Relaxed crystal structures

Sr2AuIn3 (Cm), relaxed in r2SCAN+rVV10:
{"group": "Cm", "cell": {"a": 11.528, "b": 4.88, "c": 7.893, "beta": 131.78}, "sites": [["Sr", "2a", 0, 0, 0], ["Sr", "2a", 0.095, 0, 0.6007], ["Au", "2a", 0.3818, 0, 0.59], ["In", "2a", 0.3855, 0, 0.2061], ["In", "2a", 0.7, 0, 1.0032], ["In", "2a", 0.7209, 0, 0.4122]]}

Zr2ZnIn3 (Cmmm), relaxed in r2SCAN+rVV10:
{"group": "Cmmm", "cell": {"a": 4.258, "b": 13.353, "c": 4.341}, "sites": [["Zr", "4i", 0, 0.3439, 0], ["Zn", "2c", 0.5, 0, 0.5], ["In", "2a", 0, 0, 0], ["In", "4j", 0, 0.1699, 0.5]]}

Zr2ZnIn3 (I-4m2), relaxed in r2SCAN+rVV10:
{"group": "I-4m2", "cell": {"a": 4.316, "c": 26.529}, "sites": [["Zr", "4e", 0, 0, 0.0809], ["Zr", "4f", 0, 0.5, 0.3231], ["Zn", "4e", 0, 0, 0.2506], ["In", "4f", 0, 0.5, 0.5006], ["In", "4e", 0, 0, 0.4074], ["In", "4f", 0, 0.5, 0.673]]}

KPd2In3 (Cmcm), relaxed in r2SCAN+rVV10:
{"group": "Cmcm", "cell": {"a": 11.39, "b": 8.593, "c": 5.835}, "sites": [["K", "4c", 0, 0.141, 0.25], ["Pd", "8e", 0.2986, 0, 0], ["In", "4c", 0, 0.553, 0.25], ["In", "8g", 0.1962, 0.7772, 0.25]]}

KPd2In3 (P6/mmm), relaxed in r2SCAN+rVV10:
{"group": "P6/mmm", "cell": {"a": 6.9, "c": 3.567}, "sites": [["K", "1a", 0, 0, 0], ["Pd", "2c", "1/3", "2/3", 0], ["In", "3g", 0.5, 0, 0.5]]}

NaPd2In3 (P6/mmm), relaxed in r2SCAN+rVV10:
{"group": "P6/mmm", "cell": {"a": 6.122, "c": 4.115}, "sites": [["Na", "1a", 0, 0, 0], ["Pd", "2c", "1/3", "2/3", 0], ["In", "3g", 0.5, 0, 0.5]]}

Ba2MgIn3 (Cm), relaxed in r2SCAN+rVV10:
{"group": "Cm", "cell": {"a": 12.185, "b": 5.205, "c": 8.597, "beta": 134.54}, "sites": [["Ba", "2a", 0, 0, 0], ["Ba", "2a", 0.1016, 0, 0.6042], ["Mg", "2a", 0.385, 0, 0.2111], ["In", "2a", 0.3925, 0, 0.5806], ["In", "2a", 0.7109, 0, 0.3948], ["In", "2a", 0.7139, 0, 0.0263]]}
